Relaxed surfaces of In8CGe7O28 (Pm)

Miller indices refer to the conventional cell with roughly a = 6.7 Å, b = 8.8 Å, c = 9.8 Å, beta = 102.5°. A slab's termination, or an adsorbate's site, needn't be the most stable one. Unless it was free, the lattice is the bulk crystal's, which may come from another functional.

A (10-1) slab (2 C, 14 Ge, 16 In and 56 O atoms), relaxed in r2SCAN with the first 40 atoms held:
88
Lattice="8.7986 0 0 0 10.5173 0 0 0 26.6481" pbc="T T F"
O 1.428 5.201 11.142
O 7.371 5.201 11.142
Ge 4.399 9.818 11.465
O 4.399 8.092 11.746
In 1.652 1.497 11.783
In 7.146 1.497 11.783
In 2.724 6.74 11.798
In 6.074 6.74 11.798
Ge 0 4.531 11.908
O 4.399 5.408 11.924
O 0 2.808 12.025
Ge 0 8.901 12.004
Ge 4.399 3.677 12.085
O 0 0.127 12.171
O 2.869 3.013 12.625
O 5.93 3.013 12.625
O 1.449 8.175 12.655
O 7.35 8.175 12.655
O 4.399 10.501 13.104
O 0 5.172 13.544
O 1.503 1.287 14.004
O 7.296 1.287 14.004
O 2.96 6.607 14.032
O 5.839 6.607 14.032
O 4.399 4.153 14.391
Ge 0 0.581 14.571
Ge 4.399 5.883 14.682
O 0 9.338 14.651
In 2.577 2.939 14.75
In 6.222 2.939 14.75
Ge 4.399 10.387 14.833
C 0 5.151 14.934
In 1.656 7.997 14.882
In 7.142 7.997 14.882
O 4.399 1.599 15.234
O 0 6.522 15.296
O 1.158 4.522 15.452
O 7.641 4.522 15.452
O 2.977 9.588 15.509
O 5.822 9.588 15.509
O 4.399 6.613 7.221
O 1.417 9.149 7.961
O 7.382 9.149 7.961
O 2.895 3.764 8.217
O 5.904 3.764 8.217
O 4.399 1.292 8.287
O 0 6.498 8.399
Ge 0 8.348 8.597
Ge 4.399 3.088 8.741
Ge 4.399 7.338 8.71
In 2.719 10.476 8.74
In 6.08 10.476 8.74
In 1.76 5.275 8.947
In 7.038 5.275 8.947
O 0 3.596 9.023
O 4.399 9.154 8.96
C 0 2.348 9.346
O 1.122 1.721 9.557
O 7.677 1.721 9.557
O 2.921 6.864 9.657
O 5.877 6.864 9.657
O 0 8.443 10.334
O 4.399 2.893 10.49
O 2.902 0.04 10.845
O 5.897 0.04 10.845
O 0 1.367 16.122
O 4.399 6.219 16.351
O 2.946 2.991 16.887
O 5.853 2.991 16.887
O 1.497 7.969 17.001
O 7.301 7.969 17.001
Ge 4.399 2.03 17.085
In 1.605 4.513 17.691
In 7.193 4.513 17.691
O 4.399 0.467 17.806
In 2.627 9.548 17.791
In 6.172 9.548 17.791
Ge 0 1.307 17.887
Ge 0 7.586 17.966
O 0 5.806 18.084
Ge 4.399 6.459 18.098
O 0 3.108 18.183
O 1.553 0.678 18.348
O 7.246 0.678 18.348
O 4.399 8.279 18.265
O 2.952 5.692 18.663
O 5.847 5.692 18.663
O 0 8.649 19.253

A (110) slab (2 C, 14 Ge, 16 In and 56 O atoms), relaxed in r2SCAN with the first 33 atoms held:
88
Lattice="9.6571 0 0 -1.3594 10.9168 0 0 0 24.0282" pbc="T T F"
O -0.476 5.652 9.946
Ge 4.531 10.108 10.538
C 0.338 4.706 10.614
Ge 5.097 4.701 10.608
Ge -0.433 10.21 10.676
In 8.363 1.738 10.927
In 3.519 1.623 11.019
In 2.615 7.051 11.009
In 7.689 7.062 11.031
O 9.181 3.785 11.316
O 3.485 8.987 11.414
O 1.031 10.764 11.431
O 4.124 3.574 11.519
O 1.198 5.373 11.523
O 7.008 0.008 11.65
O 6.37 5.413 11.577
O 8.368 8.987 11.597
O 9.541 0.544 12.378
O 7.071 2.48 12.441
O 6.158 7.902 12.427
O 2.041 2.428 12.513
O 3.816 6.096 12.507
O 4.617 0.741 12.647
O 1.348 7.929 12.59
O 8.574 6.32 12.812
In 2.615 4.382 12.97
In 7.689 4.399 12.987
In 2.159 9.84 13.002
In 7.004 9.718 13.084
Ge 6.152 1.237 13.323
Ge 5.253 6.699 13.328
Ge 1.07 1.309 13.42
Ge 0.349 6.892 13.59
O 5.64 2.04 7.05
O 0.254 7.395 7.133
O 5.041 7.511 7.165
O 7.053 9.759 7.222
O 0.714 2.229 7.293
O 7.613 4.339 7.275
O 1.868 9.976 7.321
O 2.558 4.541 7.382
In 9.153 0.652 7.848
In 4.227 0.777 7.846
In 8.647 5.982 7.927
In 3.592 6.243 7.897
Ge 6.682 3.065 8.029
Ge 6.212 8.457 8.061
Ge 1.098 8.602 8.102
Ge 1.785 3.229 8.252
O 7.744 1.904 8.87
O 7.255 7.257 8.901
O 2.313 7.595 8.942
O 2.944 2.067 8.955
O 5.679 3.747 9.285
O -0.039 9.159 9.303
O 5.526 9.235 9.461
O 1.117 3.986 9.72
O 4.934 0.454 9.786
O 0.112 0.583 9.827
O 4.139 5.967 9.878
O 1.99 0.03 14.145
O 6.103 5.38 14.083
O 7.036 0.002 14.218
O 1.285 5.584 14.254
O 0.247 2.395 14.462
O 5.7 2.311 14.664
O 4.884 7.606 14.788
O -0.094 8.141 14.764
O 3.271 3.945 14.984
O 7.585 9.281 15.118
O 2.661 9.422 15.092
O 8.147 4.166 15.205
Ge 4.49 2.883 15.793
C 8.604 8.433 15.757
Ge 9.209 2.949 15.978
In 6.766 5.525 16.031
Ge 3.798 8.335 15.956
In 1.19 10.6 16.102
In 2.064 5.239 16.179
In 6.305 10.629 16.211
O 8.041 7.319 16.333
O 3.597 1.496 16.47
O 8.503 1.529 16.737
O 2.92 7.026 16.731
O -0.404 9.264 16.7
O 5.345 4.118 16.774
O 0.704 3.88 16.918
O 4.81 9.395 16.923

A (011) slab (2 C, 14 Ge, 16 In and 56 O atoms), relaxed in r2SCAN with the first 40 atoms held:
88
Lattice="6.6038 0 0 1.9879 12.9121 0 0 0 27.9475" pbc="T T F"
O 2.689 1.711 11.535
O 6.784 8.035 11.658
In 2.308 3.796 11.857
Ge 6.723 1.148 12.059
O 2.751 7.535 12.123
Ge 4.502 7.608 12.056
In 6.573 10.191 12.141
O 5.178 11.77 12.138
O 0.934 5.326 12.214
O 5.105 0.734 12.444
O 6.988 2.822 12.48
Ge 3.39 0.528 12.636
Ge 1.201 6.991 12.63
O 4.696 9.261 12.608
In 5.588 4.36 12.791
In 3.275 10.816 12.822
O 1.033 0.056 13.076
O 5.117 6.418 13.164
O 3.569 3.851 13.61
O 7.898 10.342 13.939
O 3.19 0.906 14.338
O 7.538 7.287 14.321
O 4.067 11.158 14.761
O 6.136 4.596 14.86
In 1.287 0.156 15.241
In 5.588 6.642 15.243
Ge 3.313 4.078 15.342
C 7.71 10.551 15.326
O 4.324 8.327 15.446
O 6.475 1.669 15.503
O 7.898 11.92 15.634
O 3.569 5.79 15.692
O 6.47 10.091 15.755
In 4.585 0.791 15.913
O 1.809 3.447 15.929
In 2.308 7.535 15.872
Ge 4.718 9.987 15.851
Ge 6.64 3.37 16.001
O 2.032 9.766 16.058
O 4.432 3.069 16.281
O 5.319 9.368 7.911
O 0.499 2.194 8.174
O 8.215 11.761 8.326
O 3.814 5.247 8.379
O 5.518 12.609 8.551
In 5.489 0.652 8.755
O 4.154 2.26 8.934
Ge 5.245 10.813 8.863
C 0.605 3.182 9.001
O 2.036 8.967 9.012
O 0.995 6.453 9.073
O 6.282 4.024 9.247
In 2.904 7.001 9.202
Ge 4.457 3.982 9.296
In 6.527 8.152 9.272
In 2.293 1.092 9.498
Ge 2.078 10.615 9.58
O 1.707 3.292 9.651
O 3.792 11.122 9.766
O 6.499 10.298 10.001
O 4.646 7.412 10.287
O 0.334 0.815 10.351
O 4.232 4.238 11.043
O 1.856 10.791 11.358
O 7.102 6.676 16.713
O 2.731 0.187 16.763
O 4.351 10.237 17.586
O 6.52 3.714 17.764
O 4.702 0.918 18.032
O 2.432 7.556 17.957
O 5.146 7.105 18.17
O 0.818 0.656 18.286
Ge 6.897 7.191 18.394
Ge 2.582 0.685 18.458
In 2.452 9.714 18.519
In 4.739 3.091 18.722
In 1.652 4.293 18.807
O 2.731 2.468 18.935
O 7.056 8.944 18.887
In 5.892 10.66 18.964
Ge 3.696 7.003 19.095
Ge 5.973 0.422 19.192
O 3.547 5.172 19.205
O 7.851 11.523 19.266
O 7.363 5.976 19.56
O 4.968 12.351 19.632
O 3.569 8.513 20.014
O 5.715 1.837 20.2

A (11-1) slab (3 C, 21 Ge, 24 In and 84 O atoms), relaxed in r2SCAN with the first 50 atoms held:
132
Lattice="10.5173 0 0 2.8983 10.6125 0 0 0 28.5458" pbc="T T F"
O 8.175 0.915 11.426
In 9.638 9.991 11.429
In 7.997 4.734 11.537
Ge 12.716 8.416 12.09
Ge 11.098 3.188 12.205
O 5.911 10.334 12.196
O 9.338 3.232 12.271
O 4.522 4.64 12.288
O 10.99 8.573 12.323
C 5.151 3.391 12.506
O 2.94 6.848 12.489
O 8.306 8.672 12.47
O 1.287 1.625 12.575
Ge 6.575 8.762 12.603
O 6.522 3.593 12.806
In 9.638 7.213 13.302
O 6.607 0.432 13.413
In 7.997 1.988 13.389
O 2.882 9.332 13.448
O 8.099 5.771 13.483
O 4.522 2.72 13.582
O 11.598 4.119 13.585
In 2.939 1.151 13.794
In 4.396 6.316 13.889
O 5.911 7.796 13.907
O 7.052 10.052 14.516
O 9.588 1.244 14.647
O 11.073 6.635 14.726
Ge 8.782 10.215 14.757
Ge 7.429 5.016 14.916
Ge 13.285 10.299 14.882
O 5.706 5.082 15.014
Ge 11.8 5.07 14.997
O 9.505 8.658 15.023
O 8.099 3.404 15.08
O 3.025 5.163 15.134
O 4.498 10.524 15.215
O 2.94 2.079 15.705
In 4.396 3.577 15.737
O 4.185 7.434 15.814
In 5.838 8.742 15.832
O 5.896 0.564 16.182
O 12.486 9.498 16.238
In 9.638 2.696 16.348
O 11.073 4.233 16.346
O 8.07 5.931 16.273
In 10.895 8.052 16.456
Ge 2.199 1.121 17.009
O 5.911 3.039 17.115
Ge 3.479 6.505 17.125
O 8.028 4.298 7.107
O 5.175 5.071 7.119
O 9.295 9.77 7.144
O 2.81 6.858 7.288
O 6.18 10.49 7.328
O 1.448 1.054 7.642
O 10.809 3.674 7.627
O 12.229 9.44 7.64
C 2.156 0.062 7.901
Ge 3.776 5.605 7.895
Ge 9.377 4.417 8.132
Ge 10.681 9.877 8.128
In 6.41 3.881 8.219
In 7.68 9.462 8.295
O 5.237 2.29 8.564
O 9.71 6.089 8.588
O 7.032 7.608 8.648
O 7.898 0.917 8.765
In 2.947 8.318 8.762
O 4.679 9.782 8.84
In 1.578 2.851 8.908
O 3.088 4.388 8.994
O 4.327 6.642 9.468
O 10.082 8.745 9.605
O 8.572 3.451 9.651
Ge 6.065 6.889 9.841
Ge 10.386 6.961 9.921
O 2.84 1.598 10.032
Ge 4.577 1.672 10.007
Ge 8.864 1.689 9.994
O 6.614 5.227 10.047
O 10.597 1.62 10.075
O 12.129 6.966 10.139
O 8.041 10.602 10.132
O 2.899 9.257 10.727
O 1.27 4.025 10.846
In 1.435 0.182 10.881
In 2.934 5.349 10.918
O 9.533 6.297 11.313
O 5.867 7.743 11.332
O 5.168 2.601 11.369
O 12.21 6.487 17.087
O 7.425 8.005 17.138
O 0.455 1.193 17.19
O 8.312 1.313 17.373
C 8.067 6.771 17.35
O 5.892 10.221 17.428
Ge 6.598 1.453 17.506
O 4.279 4.998 17.499
O 9.429 7.007 17.624
In 10.717 5.288 18.209
O 9.388 3.686 18.253
In 12.537 10.532 18.344
O 7.522 6.095 18.401
O 10.954 9.115 18.391
O 2.485 2.102 18.541
O 3.469 7.39 18.684
O 5.851 0.443 18.766
In 5.937 4.59 18.837
In 7.265 9.509 18.965
O 1.988 4.949 19.426
O 7.107 2.611 19.621
O 3.705 9.819 19.649
Ge 8.894 2.953 19.823
Ge 2.719 3.419 19.753
O 6.069 8.144 19.867
Ge 10.353 8.358 19.873
O 9.814 1.436 19.953
O 4.439 3.485 19.979
O 10.489 6.53 19.952
Ge 4.395 8.173 19.984
O 8.649 8.384 20.229
In 1.596 0.911 20.379
In 5.306 1.663 20.356
O 3.733 0.359 20.538
In 8.146 6.17 20.454
In 2.001 6.723 20.644
O 6.331 5.361 20.68
O 9.155 4.29 20.879
O 11.612 8.612 21.028
O 1.946 2.731 21.15
O 3.75 7.365 21.383
